Relaxed surfaces of AlMn3Co4 (Im-3m)

Miller indices refer to the conventional cell with roughly a = 5.7 Å. A slab's termination, or an adsorbate's site, needn't be the most stable one. Unless it was free, the lattice is the bulk crystal's, which may come from another functional.

A (110) slab with C added as an adsorbate (9 Al, 1 C, 36 Co and 27 Mn atoms, net moment 126.5 μB), relaxed in r2SCAN with the first 36 atoms held:
73
Lattice="-6.5482 4.6303 0 -1.6371 -9.2606 0 0 0 24.3049" pbc="T T F"
Co -2.456 -6.945 5.841
Co -5.73 -4.63 5.841
Co -0.819 -4.63 5.841
Co -4.093 -2.315 5.841
Co -2.456 0 5.841
Co -5.73 2.315 5.841
Mn -3.274 -4.63 5.926
Al -6.548 -2.315 5.928
Al -1.637 -2.315 5.928
Mn -4.911 0 5.926
Mn 0 0 5.926
Al -3.274 2.315 5.928
Co -4.095 -5.791 7.898
Mn -1.637 -5.788 7.875
Co -7.364 -3.469 7.898
Mn -4.911 -3.473 7.875
Co -2.453 -3.469 7.898
Co -5.732 -1.161 7.898
Mn -3.274 -1.158 7.875
Co -0.821 -1.161 7.898
Mn -6.548 1.158 7.875
Co -4.09 1.161 7.898
Mn -1.637 1.158 7.875
Mn -4.911 3.473 7.875
Co -2.456 -6.945 9.9
Co -5.73 -4.63 9.9
Al -3.274 -4.63 9.9
Co -0.819 -4.63 9.9
Mn -6.548 -2.315 9.9
Co -4.093 -2.315 9.9
Mn -1.637 -2.315 9.9
Al -4.911 0 9.9
Co -2.456 0 9.9
Al 0 0 9.9
Co -5.73 2.315 9.9
Mn -3.274 2.315 9.9
Co -4.088 -5.781 11.896
Mn -1.639 -5.783 11.894
Co -7.372 -3.48 11.896
Mn -4.906 -3.473 11.894
Co -2.453 -3.469 11.916
Co -5.731 -1.159 11.889
Mn -3.27 -1.16 11.896
Co -0.821 -1.161 11.916
Mn -6.552 1.16 11.896
Co -4.091 1.159 11.889
Mn -1.635 1.153 11.894
Mn -4.916 3.473 11.894
Al -4.895 -6.923 13.864
Co -2.456 -6.946 13.891
Co -5.73 -4.63 13.891
Mn -3.269 -4.623 13.943
Al -6.564 -2.338 13.864
Co -4.096 -2.311 13.915
Co -7.361 -0.002 13.915
Mn -4.911 0 13.858
Co -2.461 0.002 13.916
Mn -0.005 -0.008 13.943
Co -5.726 2.31 13.916
Al -1.637 -2.315 13.959
Mn -3.283 -8.089 15.876
Mn -6.532 -5.791 15.876
Mn -1.629 -5.802 15.876
Mn -4.927 -3.47 15.876
Co -5.766 -1.209 15.917
Mn -3.29 -1.147 15.945
Mn -6.533 1.147 15.945
Co -4.056 1.209 15.917
Co -4.091 -5.785 15.971
Co -7.369 -3.475 15.97
Co -2.467 -3.488 16.02
Co -0.808 -1.142 16.02
C -4.911 0 16.83

A (110) slab with C added as an adsorbate (9 Al, 1 C, 36 Co and 27 Mn atoms, net moment 126.9 μB), relaxed in r2SCAN with the first 36 atoms held:
73
Lattice="-6.5482 4.6303 0 -1.6371 -9.2606 0 0 0 24.3049" pbc="T T F"
Co -2.456 -6.945 5.841
Co -5.73 -4.63 5.841
Co -0.819 -4.63 5.841
Co -4.093 -2.315 5.841
Co -2.456 0 5.841
Co -5.73 2.315 5.841
Mn -3.274 -4.63 5.926
Al -6.548 -2.315 5.928
Al -1.637 -2.315 5.928
Mn -4.911 0 5.926
Mn 0 0 5.926
Al -3.274 2.315 5.928
Co -4.095 -5.791 7.898
Mn -1.637 -5.788 7.875
Co -7.364 -3.469 7.898
Mn -4.911 -3.473 7.875
Co -2.453 -3.469 7.898
Co -5.732 -1.161 7.898
Mn -3.274 -1.158 7.875
Co -0.821 -1.161 7.898
Mn -6.548 1.158 7.875
Co -4.09 1.161 7.898
Mn -1.637 1.158 7.875
Mn -4.911 3.473 7.875
Co -2.456 -6.945 9.9
Co -5.73 -4.63 9.9
Al -3.274 -4.63 9.9
Co -0.819 -4.63 9.9
Mn -6.548 -2.315 9.9
Co -4.093 -2.315 9.9
Mn -1.637 -2.315 9.9
Al -4.911 0 9.9
Co -2.456 0 9.9
Al 0 0 9.9
Co -5.73 2.315 9.9
Mn -3.274 2.315 9.9
Co -4.1 -5.798 11.893
Mn -1.634 -5.784 11.893
Co -7.36 -3.463 11.893
Mn -4.908 -3.469 11.893
Co -2.458 -3.476 11.896
Co -5.727 -1.153 11.918
Mn -3.279 -1.154 11.899
Co -0.816 -1.154 11.896
Mn -6.543 1.154 11.9
Co -4.096 1.153 11.918
Mn -1.64 1.154 11.893
Mn -4.914 3.469 11.893
Co -2.455 -6.945 13.884
Mn -3.293 -4.657 13.881
Mn -8.167 -4.603 13.881
Co -5.73 -4.631 13.884
Co -0.828 -4.622 13.923
Al -6.542 -2.307 13.928
Co -4.082 -2.32 13.923
Al -1.637 -2.315 13.858
Co -2.448 -0.009 13.923
Co -5.74 2.322 13.923
Al -3.28 2.307 13.928
Mn -4.912 0.001 13.971
Mn -3.295 -8.072 15.879
Mn -6.513 -5.797 15.877
Mn -1.617 -5.818 15.877
Mn -4.947 -3.463 15.879
Co -2.507 -3.545 15.926
Mn -3.237 -1.184 15.946
Co -0.767 -1.085 15.926
Mn -6.587 1.185 15.947
Co -4.065 -5.748 15.97
Co -7.395 -3.512 15.97
Co -5.719 -1.142 16.024
Co -4.104 1.143 16.024
C -1.639 -2.314 16.825

A (110) slab with O added as an adsorbate (9 Al, 36 Co, 27 Mn and 1 O atoms, net moment 128.2 μB), relaxed in r2SCAN with the first 36 atoms held:
73
Lattice="-6.5482 4.6303 0 -1.6371 -9.2606 0 0 0 24.3049" pbc="T T F"
Co -2.456 -6.945 5.841
Co -5.73 -4.63 5.841
Co -0.819 -4.63 5.841
Co -4.093 -2.315 5.841
Co -2.456 0 5.841
Co -5.73 2.315 5.841
Mn -3.274 -4.63 5.926
Al -6.548 -2.315 5.928
Al -1.637 -2.315 5.928
Mn -4.911 0 5.926
Mn 0 0 5.926
Al -3.274 2.315 5.928
Co -4.095 -5.791 7.898
Mn -1.637 -5.788 7.875
Co -7.364 -3.469 7.898
Mn -4.911 -3.473 7.875
Co -2.453 -3.469 7.898
Co -5.732 -1.161 7.898
Mn -3.274 -1.158 7.875
Co -0.821 -1.161 7.898
Mn -6.548 1.158 7.875
Co -4.09 1.161 7.898
Mn -1.637 1.158 7.875
Mn -4.911 3.473 7.875
Co -2.456 -6.945 9.9
Co -5.73 -4.63 9.9
Al -3.274 -4.63 9.9
Co -0.819 -4.63 9.9
Mn -6.548 -2.315 9.9
Co -4.093 -2.315 9.9
Mn -1.637 -2.315 9.9
Al -4.911 0 9.9
Co -2.456 0 9.9
Al 0 0 9.9
Co -5.73 2.315 9.9
Mn -3.274 2.315 9.9
Co -4.092 -5.789 11.903
Mn -1.638 -5.785 11.892
Co -7.365 -3.473 11.903
Mn -4.909 -3.475 11.89
Co -2.457 -3.476 11.9
Co -5.731 -1.157 11.907
Mn -3.278 -1.155 11.889
Co -0.816 -1.155 11.9
Mn -6.543 1.154 11.889
Co -4.093 1.158 11.907
Mn -1.634 1.156 11.89
Mn -4.914 3.473 11.892
Al -4.907 -6.945 13.914
Co -2.454 -6.947 13.882
Co -5.728 -4.632 13.882
Mn -3.272 -4.628 13.936
Al -6.548 -2.319 13.914
Co -4.091 -2.316 13.896
Al -1.64 -2.313 13.869
Co -7.361 0.009 13.9
Mn -4.911 0 13.937
Co -2.455 -0.001 13.896
Mn -0.001 -0.002 13.936
Co -5.736 2.307 13.9
Mn -6.527 -5.792 15.85
Mn -1.626 -5.807 15.85
Mn -3.268 -8.097 15.861
Mn -4.915 -3.48 15.861
Mn -3.294 -1.143 15.867
Mn -6.486 1.114 15.899
Co -4.082 -5.78 15.985
Co -7.37 -3.485 15.985
Co -2.422 -3.491 15.998
Co -5.731 -1.174 15.999
Co -0.79 -1.183 15.998
Co -4.078 1.164 15.999
O -1.145 -2.663 17.058

A (110) slab with O added as an adsorbate (9 Al, 36 Co, 27 Mn and 1 O atoms, net moment 127.1 μB), relaxed in r2SCAN with the first 36 atoms held:
73
Lattice="-6.5482 4.6303 0 -1.6371 -9.2606 0 0 0 24.3049" pbc="T T F"
Co -2.456 -6.945 5.841
Co -5.73 -4.63 5.841
Co -0.819 -4.63 5.841
Co -4.093 -2.315 5.841
Co -2.456 0 5.841
Co -5.73 2.315 5.841
Mn -3.274 -4.63 5.926
Al -6.548 -2.315 5.928
Al -1.637 -2.315 5.928
Mn -4.911 0 5.926
Mn 0 0 5.926
Al -3.274 2.315 5.928
Co -4.095 -5.791 7.898
Mn -1.637 -5.788 7.875
Co -7.364 -3.469 7.898
Mn -4.911 -3.473 7.875
Co -2.453 -3.469 7.898
Co -5.732 -1.161 7.898
Mn -3.274 -1.158 7.875
Co -0.821 -1.161 7.898
Mn -6.548 1.158 7.875
Co -4.09 1.161 7.898
Mn -1.637 1.158 7.875
Mn -4.911 3.473 7.875
Co -2.456 -6.945 9.9
Co -5.73 -4.63 9.9
Al -3.274 -4.63 9.9
Co -0.819 -4.63 9.9
Mn -6.548 -2.315 9.9
Co -4.093 -2.315 9.9
Mn -1.637 -2.315 9.9
Al -4.911 0 9.9
Co -2.456 0 9.9
Al 0 0 9.9
Co -5.73 2.315 9.9
Mn -3.274 2.315 9.9
Mn -6.549 -5.784 11.893
Co -4.092 -5.789 11.906
Mn -1.639 -5.785 11.886
Co -7.368 -3.472 11.906
Mn -4.912 -3.476 11.893
Co -2.457 -3.475 11.904
Co -5.733 -1.16 11.901
Mn -3.281 -1.16 11.885
Co -0.819 -1.154 11.904
Mn -6.543 1.161 11.886
Co -4.091 1.16 11.902
Mn -1.637 1.156 11.886
Co -2.458 -6.945 13.877
Co -5.731 -4.629 13.903
Mn -3.274 -4.626 13.931
Co -0.821 -4.627 13.878
Al -6.554 -2.311 13.922
Co -4.1 -2.319 13.89
Al -1.639 -2.314 13.904
Mn -4.913 0 13.92
Co -2.458 -0.001 13.876
Mn -0.003 -0.003 13.931
Co -5.726 2.32 13.891
Al -3.272 2.314 13.921
Mn -1.602 -5.781 15.849
Mn -3.258 -1.17 15.845
Mn -6.569 1.174 15.846
Mn -1.675 1.153 15.848
Mn -6.518 -5.782 15.882
Mn -4.946 -3.474 15.881
Co -4.028 -5.802 16
Co -7.435 -3.456 15.998
Co -2.459 -3.478 15.97
Co -5.714 -1.122 15.974
Co -0.821 -1.148 15.969
Co -4.112 1.125 15.973
O -2.489 -6.921 17.002

A (110) slab (9 Al, 36 Co and 27 Mn atoms, net moment 128.2 μB), relaxed in r2SCAN with the first 36 atoms held:
72
Lattice="-6.5482 4.6303 0 -1.6371 -9.2606 0 0 0 24.3049" pbc="T T F"
Co -2.456 -6.945 5.841
Co -5.73 -4.63 5.841
Co -0.819 -4.63 5.841
Co -4.093 -2.315 5.841
Co -2.456 0 5.841
Co -5.73 2.315 5.841
Mn -3.274 -4.63 5.926
Al -6.548 -2.315 5.928
Al -1.637 -2.315 5.928
Mn -4.911 0 5.926
Mn 0 0 5.926
Al -3.274 2.315 5.928
Co -4.095 -5.791 7.898
Mn -1.637 -5.788 7.875
Co -7.364 -3.469 7.898
Mn -4.911 -3.473 7.875
Co -2.453 -3.469 7.898
Co -5.732 -1.161 7.898
Mn -3.274 -1.158 7.875
Co -0.821 -1.161 7.898
Mn -6.548 1.158 7.875
Co -4.09 1.161 7.898
Mn -1.637 1.158 7.875
Mn -4.911 3.473 7.875
Co -2.456 -6.945 9.9
Co -5.73 -4.63 9.9
Al -3.274 -4.63 9.9
Co -0.819 -4.63 9.9
Mn -6.548 -2.315 9.9
Co -4.093 -2.315 9.9
Mn -1.637 -2.315 9.9
Al -4.911 0 9.9
Co -2.456 0 9.9
Al 0 0 9.9
Co -5.73 2.315 9.9
Mn -3.274 2.315 9.9
Co -4.095 -5.788 11.904
Mn -1.641 -5.785 11.888
Co -7.367 -3.47 11.904
Mn -4.91 -3.473 11.889
Co -2.456 -3.47 11.905
Co -5.732 -1.158 11.904
Mn -3.278 -1.154 11.889
Co -0.821 -1.158 11.905
Mn -6.547 1.157 11.889
Co -4.093 1.16 11.904
Mn -1.636 1.157 11.889
Mn -4.916 3.476 11.888
Co -2.459 -6.943 13.883
Co -5.734 -4.628 13.883
Mn -3.278 -4.628 13.931
Co -0.822 -4.628 13.884
Al -6.551 -2.312 13.919
Co -4.096 -2.313 13.885
Al -1.64 -2.313 13.921
Mn -4.915 0.003 13.932
Co -2.459 0.002 13.885
Mn -0.003 0.003 13.931
Co -5.733 2.318 13.884
Al -3.278 2.317 13.919
Mn -3.296 -8.086 15.857
Mn -1.625 -5.797 15.857
Mn -4.934 -3.458 15.857
Mn -3.263 -1.166 15.858
Mn -6.57 1.173 15.858
Mn -4.899 3.465 15.857
Co -4.086 -5.767 15.99
Co -7.384 -3.486 15.99
Co -2.472 -3.488 15.99
Co -5.726 -1.137 15.992
Co -0.81 -1.137 15.99
Co -4.111 1.147 15.992
